Relaxed structures from a DFT study of W at the coincidence interface of Mo(110) with Al-terminated α-Al2O3(0001)

They can include metastable forms and reference structures, such as a clean host or a free molecule. Learned potentials proposed many of the starting structures, and made any amorphous part.

A periodic cell (Al32Mo69O48W), relaxed in r2SCAN with the first 27 atoms held:
150
Lattice="6.3667 5.1451 0 -5.4572 7.7176 0 0.1768 0.0924 24.0714" pbc="T T T"
O 5.239 6.445 20.442
O 1.099 3.025 20.467
O 3.167 4.872 20.519
O 0.704 5.77 20.513
O -1.648 6.896 20.548
O 0.429 8.667 20.546
O -2.083 9.647 20.523
O 0.149 11.355 20.457
O -1.373 4.248 20.568
O 2.981 7.551 20.59
O -4.165 8.044 20.561
O 2.474 10.257 20.609
Al -0.515 2.808 21.089
Al 4.003 3.462 21.083
Al -3.272 6.664 21.111
Al 1.34 7.282 21.09
Mo -1.256 5.036 23.339
Mo 3.264 7.663 23.337
Mo 2.335 2.534 23.378
Mo 1.412 5.126 23.393
Mo -4.881 7.73 23.399
Mo 2.358 10.253 23.37
Mo 4.191 5.142 23.454
Mo -2.11 7.685 23.47
Mo -0.348 10.283 23.501
Mo 0.545 7.733 23.584
Mo -0.367 2.527 23.663
Mo 1.307 1.152 1.52
Mo 3.083 3.737 1.486
Mo -2.377 3.752 1.5
Mo 0.388 3.765 1.544
Mo -3.252 6.31 1.479
Mo -0.542 6.298 1.53
Mo 2.195 6.321 1.504
Mo -1.46 8.907 1.544
Mo 1.312 8.888 1.539
Mo 0.393 11.459 1.493
Mo 4.892 6.288 1.57
Mo -1.453 5.024 3.749
Mo -0.536 2.457 3.758
Mo 2.192 2.453 3.761
Mo 1.285 5.023 3.753
Mo 4.013 5.022 3.751
Mo -5.076 7.598 3.759
Mo -2.353 7.595 3.76
Mo 0.374 7.597 3.76
Mo 3.099 7.607 3.766
Mo -0.538 10.176 3.754
Mo 2.192 10.176 3.753
Mo 1.274 1.166 5.976
Mo -2.356 3.739 5.987
Mo 0.373 3.745 5.984
Mo 3.11 3.746 5.994
Mo -3.263 6.315 5.983
Mo -0.528 6.321 5.985
Mo 2.194 6.31 5.979
Mo 4.911 6.307 5.985
Mo -1.456 8.889 5.984
Mo 1.275 8.884 5.997
Mo 0.378 11.447 5.988
Mo -0.54 2.45 8.2
Mo 2.215 2.461 8.204
Mo -1.443 5.034 8.206
Mo 1.292 5.041 8.216
Mo 4.004 5.018 8.194
Mo -5.117 7.592 8.206
Mo -2.359 7.599 8.204
Mo 0.379 7.612 8.183
Mo 3.102 7.587 8.228
Mo -0.536 10.166 8.23
W 2.187 10.163 8.22
Mo 1.195 1.12 10.364
Mo -2.345 3.743 10.409
Mo 0.458 3.772 10.387
Mo 2.205 6.282 10.38
Mo -3.24 6.352 10.42
Mo -0.521 6.368 10.425
Mo 0.396 11.435 10.426
Mo 3.12 3.691 10.487
Mo 4.892 6.274 10.5
Mo -1.454 8.905 10.454
Mo 1.306 8.898 10.506
Mo 2.124 1.967 12.399
Mo -0.482 2.61 12.369
Mo -1.408 5.046 12.382
Mo 2.325 10.319 12.429
Al 2.972 7.68 12.857
Al 1.677 4.668 13.154
Al 6.061 5.112 13.154
Al -0.935 8.472 13.287
O 0.01 4.357 13.92
O 2.305 6.223 13.867
O 4.42 7.63 13.947
O 1.922 8.795 13.938
O 0.455 1.572 13.951
O 2.455 3.275 14.044
O -0.224 7.027 14.015
O -2.639 8.385 13.99
O 1.622 11.585 13.957
O 4.584 4.995 14.066
O -2.309 5.585 14.064
O -0.392 9.954 14.088
Al 4.075 3.502 14.924
Al -3.248 6.829 14.943
Al 1.274 7.36 14.968
Al -0.559 2.894 15.065
Al 1.944 1.8 15.344
Al -0.848 5.689 15.287
Al 3.788 6.199 15.25
Al 1.014 10.104 15.286
O 3.188 4.688 16.143
O 0.755 5.951 16.138
O -4.095 7.947 16.131
O 0.895 3.056 16.19
O -1.363 4.093 16.159
O 5.304 6.637 16.189
O -1.836 6.949 16.215
O 2.749 7.521 16.158
O 0.495 8.532 16.194
O -1.97 9.849 16.209
O 2.565 10.494 16.177
O 0.022 11.399 16.211
Al 3.415 9.086 17.041
Al 1.619 4.596 17.053
Al 6.154 5.223 17.053
Al -1.116 8.454 17.088
Al -0.447 2.838 17.625
Al 4.099 3.475 17.554
Al -3.184 6.684 17.58
Al 1.364 7.348 17.57
O 0.414 1.424 18.34
O 0.218 4.394 18.347
O 4.762 5.026 18.327
O 2.48 3.381 18.355
O -2.34 5.301 18.397
O 2.221 5.96 18.361
O -0.253 7.216 18.383
O 4.294 7.892 18.38
O -2.523 8.231 18.375
O 2.045 8.876 18.381
O -0.518 9.779 18.37
O 1.577 11.72 18.38
Al 1.912 1.763 19.395
Al -0.792 5.646 19.411
Al 3.761 6.284 19.383
Al 1.003 10.112 19.412
Al 1.651 4.523 19.629
Al 6.167 5.148 19.635
Al -1.103 8.386 19.676
Al 3.473 9.051 19.674

A periodic cell (Al32Mo69O48W), relaxed in r2SCAN with the first 27 atoms held:
150
Lattice="6.3667 5.1451 0 -5.4572 7.7176 0 0.1768 0.0924 24.0714" pbc="T T T"
O 5.239 6.445 20.442
O 1.099 3.025 20.467
O 3.167 4.872 20.519
O 0.704 5.77 20.513
O -1.648 6.896 20.548
O 0.429 8.667 20.546
O -2.083 9.647 20.523
O 0.149 11.355 20.457
O -1.373 4.248 20.568
O 2.981 7.551 20.59
O -4.165 8.044 20.561
O 2.474 10.257 20.609
Al -0.515 2.808 21.089
Al 4.003 3.462 21.083
Al -3.272 6.664 21.111
Al 1.34 7.282 21.09
Mo -1.256 5.036 23.339
Mo 3.264 7.663 23.337
Mo 2.335 2.534 23.378
Mo 1.412 5.126 23.393
Mo -4.881 7.73 23.399
Mo 2.358 10.253 23.37
Mo 4.191 5.142 23.454
Mo -2.11 7.685 23.47
Mo -0.348 10.283 23.501
Mo 0.545 7.733 23.584
Mo -0.367 2.527 23.663
Mo 1.308 1.151 1.519
Mo 3.083 3.737 1.486
Mo -2.378 3.752 1.5
Mo 0.388 3.765 1.544
Mo -3.252 6.308 1.478
Mo -0.542 6.298 1.53
Mo 2.195 6.321 1.504
Mo -1.46 8.905 1.545
Mo 1.312 8.888 1.54
Mo 0.393 11.458 1.493
Mo 4.892 6.288 1.57
Mo -1.453 5.023 3.749
Mo -0.535 2.455 3.757
Mo 2.192 2.452 3.761
Mo 1.285 5.022 3.754
Mo 4.013 5.021 3.751
Mo -5.076 7.597 3.757
Mo -2.354 7.593 3.76
Mo 0.374 7.596 3.761
Mo 3.099 7.606 3.767
Mo -0.539 10.176 3.753
Mo 2.192 10.175 3.755
Mo 1.272 1.163 5.976
Mo -2.356 3.738 5.986
Mo 0.372 3.742 5.984
Mo 3.11 3.744 5.995
Mo -3.262 6.313 5.983
Mo -0.529 6.317 5.985
Mo 2.194 6.309 5.979
Mo 4.911 6.306 5.985
Mo -1.454 8.887 5.985
Mo 1.274 8.883 5.999
Mo 0.377 11.447 5.986
Mo -0.543 2.448 8.2
Mo 2.212 2.456 8.204
Mo -1.444 5.03 8.206
Mo 1.289 5.038 8.216
Mo 4.003 5.018 8.193
Mo -5.118 7.586 8.207
Mo -2.357 7.598 8.204
Mo 0.38 7.607 8.184
Mo 3.101 7.586 8.229
W -0.534 10.165 8.23
Mo 2.188 10.163 8.217
Mo 1.194 1.116 10.365
Mo -2.344 3.742 10.409
Mo 0.458 3.768 10.388
Mo -3.238 6.348 10.418
Mo 2.205 6.281 10.381
Mo -0.521 6.362 10.426
Mo 0.39 11.433 10.429
Mo 3.122 3.687 10.485
Mo 4.891 6.273 10.501
Mo -1.452 8.896 10.457
Mo 1.301 8.896 10.507
Mo 2.123 1.966 12.4
Mo -0.482 2.607 12.37
Mo -1.408 5.043 12.383
Mo 2.326 10.318 12.428
Al 2.972 7.679 12.856
Al 1.677 4.668 13.153
Al 6.063 5.113 13.157
Al -0.933 8.473 13.289
O 0.01 4.357 13.92
O 2.306 6.222 13.867
O 4.42 7.63 13.948
O 1.922 8.795 13.937
O 0.457 1.573 13.953
O 2.455 3.275 14.044
O -0.224 7.027 14.016
O -2.639 8.385 13.991
O 1.623 11.584 13.956
O 4.585 4.995 14.067
O -2.308 5.585 14.064
O -0.391 9.954 14.089
Al 4.075 3.502 14.925
Al -3.248 6.829 14.944
Al 1.275 7.36 14.968
Al -0.559 2.895 15.066
Al 3.789 6.199 15.25
Al 1.945 1.8 15.345
Al -0.847 5.69 15.287
Al 1.014 10.104 15.286
O 3.188 4.688 16.144
O 0.755 5.951 16.139
O -4.095 7.947 16.131
O 0.896 3.056 16.191
O -1.363 4.094 16.159
O 5.305 6.637 16.189
O -1.835 6.95 16.216
O 2.75 7.521 16.158
O 0.495 8.532 16.195
O -1.97 9.85 16.21
O 2.565 10.494 16.177
O 0.023 11.399 16.211
Al 3.415 9.086 17.042
Al 1.619 4.596 17.053
Al 6.154 5.223 17.053
Al -1.116 8.454 17.089
Al -0.447 2.838 17.625
Al 4.099 3.475 17.554
Al -3.183 6.684 17.58
Al 1.364 7.348 17.57
O 0.414 1.424 18.34
O 0.218 4.394 18.347
O 4.762 5.026 18.328
O 2.48 3.381 18.355
O -2.34 5.301 18.397
O 2.222 5.96 18.361
O -0.253 7.216 18.383
O 4.294 7.892 18.38
O -2.523 8.231 18.375
O 2.045 8.876 18.381
O -0.518 9.779 18.371
O 1.577 11.721 18.38
Al 1.913 1.763 19.395
Al -0.792 5.646 19.411
Al 3.761 6.284 19.383
Al 1.003 10.111 19.412
Al 1.651 4.523 19.629
Al 6.167 5.148 19.635
Al -1.103 8.386 19.676
Al 3.473 9.051 19.675

A periodic cell (Al32Mo69O48W), relaxed in r2SCAN with the first 27 atoms held:
150
Lattice="6.3667 5.1451 0 -5.4572 7.7176 0 0.1768 0.0924 24.0714" pbc="T T T"
O 5.239 6.445 20.442
O 1.099 3.025 20.467
O 3.167 4.872 20.519
O 0.704 5.77 20.513
O -1.648 6.896 20.548
O 0.429 8.667 20.546
O -2.083 9.647 20.523
O 0.149 11.355 20.457
O -1.373 4.248 20.568
O 2.981 7.551 20.59
O -4.165 8.044 20.561
O 2.474 10.257 20.609
Al -0.515 2.808 21.089
Al 4.003 3.462 21.083
Al -3.272 6.664 21.111
Al 1.34 7.282 21.09
Mo -1.256 5.036 23.339
Mo 3.264 7.663 23.337
Mo 2.335 2.534 23.378
Mo 1.412 5.126 23.393
Mo -4.881 7.73 23.399
Mo 2.358 10.253 23.37
Mo 4.191 5.142 23.454
Mo -2.11 7.685 23.47
Mo -0.348 10.283 23.501
Mo 0.545 7.733 23.584
Mo -0.367 2.527 23.663
Mo 1.308 1.151 1.52
Mo 3.084 3.737 1.486
Mo -2.377 3.753 1.5
Mo 0.388 3.765 1.544
Mo -3.252 6.309 1.479
Mo -0.542 6.299 1.53
Mo 2.195 6.321 1.504
Mo -1.459 8.906 1.545
Mo 1.312 8.889 1.54
Mo 0.393 11.459 1.493
Mo 4.892 6.288 1.57
Mo -1.452 5.025 3.748
Mo -0.535 2.456 3.758
Mo 2.193 2.453 3.761
Mo 1.285 5.022 3.752
Mo 4.013 5.022 3.751
Mo -5.076 7.598 3.759
Mo -2.352 7.595 3.761
Mo 0.376 7.597 3.762
Mo 3.1 7.607 3.765
Mo -0.537 10.177 3.754
Mo 2.193 10.177 3.754
Mo 1.275 1.165 5.977
Mo -2.355 3.74 5.985
Mo 0.375 3.745 5.984
Mo 3.111 3.746 5.994
Mo -3.262 6.315 5.984
Mo -0.529 6.32 5.985
Mo 2.195 6.31 5.979
Mo 4.912 6.307 5.987
Mo -1.453 8.889 5.986
Mo 1.277 8.884 5.999
Mo 0.377 11.448 5.987
Mo -0.537 2.451 8.2
Mo 2.219 2.46 8.206
Mo -1.445 5.031 8.207
Mo 1.292 5.043 8.216
Mo 4.007 5.017 8.194
Mo -5.114 7.591 8.207
Mo -2.358 7.599 8.204
Mo 0.379 7.61 8.183
W 3.103 7.588 8.226
Mo -0.533 10.167 8.231
Mo 2.186 10.166 8.217
Mo 1.195 1.118 10.366
Mo -2.34 3.75 10.411
Mo 0.461 3.772 10.389
Mo 2.206 6.284 10.386
Mo -3.237 6.353 10.419
Mo -0.522 6.369 10.427
Mo 0.395 11.432 10.43
Mo 3.121 3.69 10.489
Mo 4.89 6.276 10.497
Mo -1.452 8.904 10.456
Mo 1.309 8.895 10.504
Mo 2.125 1.967 12.4
Mo -0.481 2.611 12.369
Mo -1.406 5.049 12.385
Mo 2.321 10.319 12.426
Al 2.973 7.68 12.856
Al 1.678 4.667 13.155
Al 6.062 5.112 13.154
Al -0.934 8.472 13.287
O 0.011 4.357 13.921
O 2.306 6.222 13.868
O 4.421 7.63 13.947
O 1.922 8.795 13.936
O 0.456 1.572 13.95
O 2.455 3.274 14.046
O -0.224 7.026 14.015
O -2.638 8.385 13.991
O 1.622 11.585 13.957
O 4.585 4.995 14.066
O -2.307 5.586 14.065
O -0.391 9.954 14.088
Al 4.075 3.502 14.924
Al -3.248 6.829 14.943
Al 1.275 7.361 14.968
Al -0.559 2.894 15.066
Al 3.789 6.199 15.25
Al 1.945 1.8 15.345
Al -0.848 5.69 15.289
Al 1.014 10.104 15.286
O 3.188 4.688 16.143
O 0.755 5.951 16.139
O -4.095 7.947 16.131
O 0.896 3.056 16.191
O -1.363 4.093 16.16
O 5.305 6.636 16.188
O -1.835 6.95 16.216
O 2.75 7.522 16.158
O 0.495 8.532 16.194
O -1.969 9.85 16.21
O 2.565 10.494 16.177
O 0.023 11.399 16.211
Al 3.415 9.086 17.042
Al 1.619 4.596 17.053
Al 6.154 5.223 17.053
Al -1.115 8.454 17.089
Al -0.447 2.839 17.625
Al 4.099 3.475 17.554
Al -3.183 6.684 17.58
Al 1.365 7.348 17.57
O 0.414 1.424 18.34
O 0.218 4.394 18.347
O 4.762 5.026 18.328
O 2.48 3.381 18.355
O -2.34 5.301 18.397
O 2.222 5.96 18.361
O -0.253 7.216 18.382
O 4.294 7.892 18.38
O -2.523 8.231 18.376
O 2.045 8.876 18.381
O -0.518 9.779 18.371
O 1.577 11.721 18.38
Al 1.913 1.763 19.395
Al -0.792 5.646 19.411
Al 3.761 6.284 19.383
Al 1.003 10.111 19.412
Al 1.651 4.523 19.629
Al 6.167 5.148 19.635
Al -1.103 8.386 19.676
Al 3.473 9.051 19.675

A periodic cell (Al32Mo69O48W), relaxed in r2SCAN with the first 27 atoms held:
150
Lattice="6.3667 5.1451 0 -5.4572 7.7176 0 0.1768 0.0924 24.0714" pbc="T T T"
O 5.239 6.445 20.442
O 1.099 3.025 20.467
O 3.167 4.872 20.519
O 0.704 5.77 20.513
O -1.648 6.896 20.548
O 0.429 8.667 20.546
O -2.083 9.647 20.523
O 0.149 11.355 20.457
O -1.373 4.248 20.568
O 2.981 7.551 20.59
O -4.165 8.044 20.561
O 2.474 10.257 20.609
Al -0.515 2.808 21.089
Al 4.003 3.462 21.083
Al -3.272 6.664 21.111
Al 1.34 7.282 21.09
Mo -1.256 5.036 23.339
Mo 3.264 7.663 23.337
Mo 2.335 2.534 23.378
Mo 1.412 5.126 23.393
Mo -4.881 7.73 23.399
Mo 2.358 10.253 23.37
Mo 4.191 5.142 23.454
Mo -2.11 7.685 23.47
Mo -0.348 10.283 23.501
Mo 0.545 7.733 23.584
Mo -0.367 2.527 23.663
Mo 1.308 1.15 1.52
Mo 3.083 3.736 1.486
Mo -2.378 3.752 1.499
Mo 0.387 3.764 1.544
Mo -3.252 6.308 1.479
Mo -0.543 6.298 1.53
Mo 2.194 6.32 1.504
Mo -1.46 8.905 1.545
Mo 1.311 8.888 1.54
Mo 0.392 11.458 1.493
Mo 4.891 6.287 1.569
Mo -1.454 5.022 3.75
Mo -0.536 2.454 3.756
Mo 2.191 2.451 3.761
Mo 1.284 5.021 3.752
Mo 4.012 5.02 3.751
Mo -5.077 7.596 3.758
Mo -2.354 7.592 3.762
Mo 0.374 7.596 3.761
Mo 3.099 7.606 3.765
Mo -0.54 10.175 3.754
Mo 2.192 10.175 3.754
Mo 1.273 1.161 5.976
Mo -2.358 3.736 5.985
Mo 0.371 3.741 5.982
Mo 3.108 3.744 5.995
Mo -3.265 6.311 5.984
Mo -0.529 6.317 5.986
Mo 2.194 6.31 5.979
Mo 4.912 6.304 5.985
Mo -1.455 8.886 5.985
Mo 1.274 8.883 5.998
Mo 0.375 11.445 5.987
Mo -0.541 2.448 8.201
Mo 2.215 2.454 8.204
Mo -1.45 5.028 8.205
W 1.289 5.037 8.212
Mo 4.007 5.015 8.194
Mo -5.116 7.586 8.207
Mo -2.361 7.594 8.203
Mo 0.377 7.609 8.183
Mo 3.099 7.582 8.23
Mo -0.535 10.164 8.231
Mo 2.182 10.16 8.218
Mo 1.193 1.112 10.367
Mo -2.348 3.74 10.411
Mo 0.452 3.762 10.389
Mo -3.239 6.347 10.417
Mo 2.203 6.28 10.387
Mo -0.52 6.359 10.42
Mo 0.39 11.428 10.429
Mo 3.112 3.689 10.483
Mo 4.891 6.269 10.501
Mo -1.455 8.899 10.457
Mo 1.3 8.894 10.509
Mo 2.125 1.965 12.399
Mo -0.486 2.606 12.372
Mo -1.409 5.044 12.382
Mo 2.322 10.32 12.427
Al 2.972 7.682 12.859
Al 1.677 4.668 13.154
Al 6.061 5.11 13.155
Al -0.934 8.472 13.288
O 0.01 4.358 13.921
O 2.305 6.223 13.868
O 1.922 8.796 13.939
O 0.456 1.572 13.951
O 2.455 3.274 14.044
O -0.224 7.028 14.016
O 4.42 7.63 13.95
O -2.639 8.385 13.992
O 1.622 11.584 13.958
O 4.585 4.995 14.067
O -2.307 5.586 14.064
O -0.392 9.954 14.089
Al 4.075 3.502 14.925
Al -3.248 6.828 14.944
Al 1.275 7.361 14.969
Al -0.558 2.894 15.066
Al 1.945 1.8 15.345
Al -0.847 5.69 15.287
Al 3.789 6.199 15.251
Al 1.014 10.104 15.287
O 3.188 4.688 16.144
O 0.755 5.951 16.139
O -4.095 7.946 16.132
O 0.896 3.056 16.191
O -1.363 4.094 16.16
O 5.305 6.637 16.189
O -1.835 6.949 16.216
O 2.749 7.521 16.159
O 0.495 8.533 16.195
O -1.97 9.85 16.21
O 2.566 10.494 16.177
O 0.022 11.399 16.212
Al 3.415 9.086 17.042
Al 1.619 4.596 17.053
Al 6.154 5.223 17.053
Al -1.116 8.454 17.089
Al -0.447 2.838 17.625
Al 4.099 3.475 17.554
Al -3.183 6.684 17.58
Al 1.364 7.348 17.571
O 0.414 1.424 18.341
O 0.218 4.394 18.347
O 4.762 5.026 18.328
O 2.48 3.381 18.355
O -2.34 5.301 18.397
O 2.222 5.96 18.361
O -0.253 7.216 18.383
O 4.294 7.892 18.38
O -2.523 8.231 18.375
O 2.045 8.876 18.381
O -0.518 9.779 18.371
O 1.577 11.72 18.381
Al 1.913 1.763 19.395
Al -0.792 5.646 19.411
Al 3.761 6.284 19.383
Al 1.003 10.111 19.412
Al 1.651 4.523 19.629
Al 6.167 5.148 19.635
Al -1.103 8.386 19.676
Al 3.473 9.051 19.675

A periodic cell (Al32Mo69O48W), relaxed in r2SCAN with the first 27 atoms held:
150
Lattice="6.3667 5.1451 0 -5.4572 7.7176 0 0.1768 0.0924 24.0714" pbc="T T T"
O 5.239 6.445 20.442
O 1.099 3.025 20.467
O 3.167 4.872 20.519
O 0.704 5.77 20.513
O -1.648 6.896 20.548
O 0.429 8.667 20.546
O -2.083 9.647 20.523
O 0.149 11.355 20.457
O -1.373 4.248 20.568
O 2.981 7.551 20.59
O -4.165 8.044 20.561
O 2.474 10.257 20.609
Al -0.515 2.808 21.089
Al 4.003 3.462 21.083
Al -3.272 6.664 21.111
Al 1.34 7.282 21.09
Mo -1.256 5.036 23.339
Mo 3.264 7.663 23.337
Mo 2.335 2.534 23.378
Mo 1.412 5.126 23.393
Mo -4.881 7.73 23.399
Mo 2.358 10.253 23.37
Mo 4.191 5.142 23.454
Mo -2.11 7.685 23.47
Mo -0.348 10.283 23.501
Mo 0.545 7.733 23.584
Mo -0.367 2.527 23.663
Mo 1.309 1.153 1.52
Mo 3.084 3.738 1.486
Mo -2.376 3.754 1.499
Mo 0.389 3.766 1.544
Mo -3.251 6.31 1.479
Mo -0.541 6.3 1.531
Mo 2.196 6.322 1.503
Mo -1.458 8.908 1.544
Mo 1.313 8.89 1.54
Mo 0.394 11.46 1.493
Mo 4.893 6.289 1.57
Mo -1.45 5.026 3.749
Mo -0.532 2.458 3.757
Mo 2.195 2.455 3.761
Mo 1.287 5.025 3.753
Mo 4.016 5.024 3.751
Mo -5.074 7.6 3.758
Mo -2.351 7.597 3.762
Mo 0.377 7.6 3.76
Mo 3.102 7.609 3.766
Mo -0.536 10.179 3.754
Mo 2.195 10.179 3.754
Mo 1.277 1.168 5.977
Mo -2.352 3.742 5.984
Mo 0.377 3.746 5.983
Mo 3.114 3.749 5.994
Mo -3.26 6.318 5.983
Mo -0.525 6.323 5.985
Mo 2.197 6.313 5.977
Mo 4.915 6.309 5.986
Mo -1.45 8.892 5.985
Mo 1.279 8.887 5.999
Mo 0.381 11.45 5.988
Mo -0.538 2.454 8.201
Mo 2.222 2.463 8.204
Mo -1.439 5.039 8.199
Mo 1.297 5.045 8.214
Mo 4.009 5.02 8.193
Mo -5.112 7.593 8.207
Mo -2.354 7.604 8.201
Mo 0.383 7.615 8.183
Mo 3.105 7.591 8.227
Mo -0.529 10.171 8.232
Mo 2.192 10.166 8.22
Mo 1.2 1.122 10.364
W -2.34 3.746 10.408
Mo 0.461 3.773 10.383
Mo 2.21 6.289 10.383
Mo -3.229 6.357 10.417
Mo -0.517 6.368 10.42
Mo 0.398 11.436 10.426
Mo 3.124 3.693 10.487
Mo 4.895 6.278 10.499
Mo -1.448 8.908 10.456
Mo 1.31 8.9 10.51
Mo 2.129 1.968 12.398
Mo -0.482 2.616 12.37
Mo -1.389 5.061 12.393
Mo 2.351 10.327 12.43
Al 2.971 7.68 12.858
Al 1.681 4.667 13.153
Al 6.063 5.114 13.154
Al -0.933 8.474 13.287
O 0.455 1.574 13.948
O 0.014 4.357 13.925
O 2.306 6.222 13.868
O 4.42 7.631 13.947
O 1.919 8.794 13.934
O 2.456 3.274 14.046
O -0.227 7.022 14.011
O -2.639 8.385 13.991
O 1.624 11.584 13.954
O 4.585 4.995 14.066
O -2.312 5.583 14.069
O -0.393 9.954 14.09
Al 4.076 3.503 14.925
Al -3.249 6.83 14.945
Al 1.273 7.359 14.967
Al -0.559 2.893 15.066
Al 3.788 6.199 15.249
Al 1.945 1.802 15.344
Al -0.85 5.688 15.293
Al 1.015 10.103 15.284
O 3.188 4.689 16.143
O 0.754 5.951 16.139
O -4.096 7.948 16.131
O 0.895 3.056 16.191
O -1.364 4.092 16.161
O 5.304 6.636 16.188
O -1.837 6.95 16.217
O 2.748 7.521 16.158
O 0.494 8.531 16.193
O -1.97 9.85 16.211
O 2.564 10.495 16.178
O 0.023 11.399 16.211
Al 3.414 9.085 17.042
Al 1.619 4.596 17.053
Al 6.154 5.223 17.053
Al -1.116 8.455 17.089
Al -0.447 2.838 17.625
Al 4.099 3.475 17.554
Al -3.184 6.684 17.582
Al 1.364 7.347 17.57
O 0.413 1.424 18.34
O 0.218 4.394 18.347
O 4.762 5.026 18.327
O 2.48 3.381 18.355
O -2.34 5.301 18.398
O 2.221 5.959 18.36
O -0.253 7.216 18.383
O 4.294 7.891 18.38
O -2.523 8.231 18.376
O 2.045 8.876 18.381
O -0.518 9.779 18.371
O 1.576 11.721 18.381
Al 1.912 1.763 19.395
Al -0.792 5.646 19.411
Al 3.761 6.284 19.383
Al 1.003 10.111 19.412
Al 1.651 4.523 19.629
Al 6.167 5.148 19.635
Al -1.103 8.386 19.676
Al 3.473 9.05 19.675

A periodic cell (Al32Mo69O48W), relaxed in r2SCAN with the first 27 atoms held:
150
Lattice="6.3667 5.1451 0 -5.4572 7.7176 0 0.1768 0.0924 24.0714" pbc="T T T"
O 5.239 6.445 20.442
O 1.099 3.025 20.467
O 3.167 4.872 20.519
O 0.704 5.77 20.513
O -1.648 6.896 20.548
O 0.429 8.667 20.546
O -2.083 9.647 20.523
O 0.149 11.355 20.457
O -1.373 4.248 20.568
O 2.981 7.551 20.59
O -4.165 8.044 20.561
O 2.474 10.257 20.609
Al -0.515 2.808 21.089
Al 4.003 3.462 21.083
Al -3.272 6.664 21.111
Al 1.34 7.282 21.09
Mo -1.256 5.036 23.339
Mo 3.264 7.663 23.337
Mo 2.335 2.534 23.378
Mo 1.412 5.126 23.393
Mo -4.881 7.73 23.399
Mo 2.358 10.253 23.37
Mo 4.191 5.142 23.454
Mo -2.11 7.685 23.47
Mo -0.348 10.283 23.501
Mo 0.545 7.733 23.584
Mo -0.367 2.527 23.663
Mo 1.308 1.151 1.52
Mo 3.083 3.737 1.486
Mo -2.377 3.752 1.5
Mo 0.388 3.765 1.544
Mo -3.251 6.309 1.479
Mo -0.542 6.299 1.531
Mo 2.195 6.321 1.504
Mo -1.459 8.906 1.545
Mo 1.312 8.888 1.54
Mo 0.393 11.459 1.493
Mo 4.892 6.288 1.57
Mo -0.535 2.456 3.758
Mo 2.193 2.453 3.761
Mo -1.452 5.024 3.75
Mo 1.285 5.023 3.753
Mo 4.013 5.022 3.751
Mo -5.075 7.598 3.759
Mo -2.353 7.594 3.762
Mo 0.375 7.597 3.761
Mo 3.1 7.607 3.767
Mo -0.538 10.177 3.754
Mo 2.193 10.176 3.754
Mo 1.274 1.164 5.977
Mo -2.356 3.739 5.986
Mo 0.373 3.744 5.985
Mo 3.11 3.747 5.994
Mo -3.263 6.314 5.984
Mo -0.528 6.32 5.986
Mo 2.194 6.311 5.982
Mo 4.912 6.306 5.986
Mo -1.454 8.889 5.984
Mo 1.276 8.884 5.999
Mo 0.378 11.448 5.987
Mo -0.541 2.448 8.2
Mo 2.219 2.458 8.206
Mo -1.445 5.031 8.206
Mo 1.291 5.04 8.216
Mo 4.005 5.019 8.192
Mo -5.116 7.588 8.207
Mo -2.358 7.597 8.202
Mo 0.377 7.612 8.187
Mo 3.102 7.587 8.23
Mo -0.532 10.168 8.229
Mo 2.187 10.162 8.218
Mo 1.198 1.116 10.362
Mo -2.342 3.741 10.408
Mo 0.457 3.767 10.387
Mo 2.206 6.284 10.38
Mo -3.233 6.354 10.421
Mo -0.52 6.361 10.425
Mo 0.388 11.425 10.429
Mo 3.12 3.695 10.486
Mo 4.894 6.273 10.5
W -1.455 8.903 10.46
Mo 1.304 8.896 10.508
Mo 2.134 1.963 12.4
Mo -0.482 2.605 12.369
Mo -1.407 5.041 12.384
Mo 2.334 10.322 12.43
Al 2.972 7.68 12.857
Al 1.678 4.668 13.153
Al 6.062 5.112 13.155
Al -0.933 8.472 13.286
O 0.011 4.358 13.921
O 2.306 6.223 13.868
O 4.42 7.63 13.948
O 1.921 8.795 13.937
O 0.457 1.573 13.951
O 2.455 3.275 14.044
O -0.224 7.026 14.014
O -2.637 8.385 13.993
O 1.623 11.585 13.956
O 4.585 4.995 14.066
O -2.309 5.586 14.064
O -0.392 9.954 14.087
Al 4.075 3.502 14.924
Al -3.248 6.829 14.945
Al 1.275 7.36 14.968
Al -0.559 2.894 15.065
Al 3.789 6.199 15.25
Al 1.944 1.8 15.345
Al -0.847 5.689 15.287
Al 1.014 10.103 15.285
O 3.188 4.688 16.143
O 0.755 5.951 16.139
O -4.095 7.947 16.132
O 0.896 3.056 16.191
O -1.363 4.093 16.159
O 5.305 6.637 16.189
O -1.835 6.949 16.216
O 2.749 7.521 16.158
O 0.495 8.532 16.194
O -1.97 9.85 16.21
O 2.565 10.494 16.176
O 0.023 11.399 16.211
Al 3.415 9.086 17.041
Al 1.619 4.596 17.053
Al 6.154 5.222 17.053
Al -1.116 8.454 17.088
Al -0.447 2.838 17.625
Al 4.099 3.475 17.554
Al -3.183 6.684 17.581
Al 1.364 7.348 17.57
O 0.414 1.424 18.34
O 0.218 4.394 18.347
O 4.762 5.026 18.327
O 2.48 3.381 18.355
O -2.34 5.301 18.397
O 2.222 5.96 18.361
O -0.253 7.216 18.382
O 4.294 7.892 18.38
O -2.523 8.231 18.375
O 2.045 8.876 18.381
O -0.518 9.779 18.37
O 1.577 11.72 18.38
Al 1.912 1.763 19.395
Al -0.792 5.646 19.411
Al 3.761 6.284 19.383
Al 1.003 10.111 19.412
Al 1.651 4.523 19.629
Al 6.167 5.148 19.635
Al -1.103 8.386 19.676
Al 3.473 9.051 19.674
